Relaxed crystal structures

MnIr (I41/amd), relaxed in r2SCAN:
{"group": "I4_1/amd", "origin": 1, "cell": {"a": 3.752, "c": 69.605}, "sites": [["Mn", "4a", 0, 0, 0], ["Mn", "8e", 0, 0, 0.0557], ["Mn", "8e", 0, 0, 0.1111], ["Mn", "8e", 0, 0, 0.1666], ["Mn", "8e", 0, 0, 0.2219], ["Ir", "4b", 0, 0, 0.5], ["Ir", "8e", 0, 0, 0.5556], ["Ir", "8e", 0, 0, 0.6111], ["Ir", "8e", 0, 0, 0.6667], ["Ir", "8e", 0, 0, 0.7222]]}
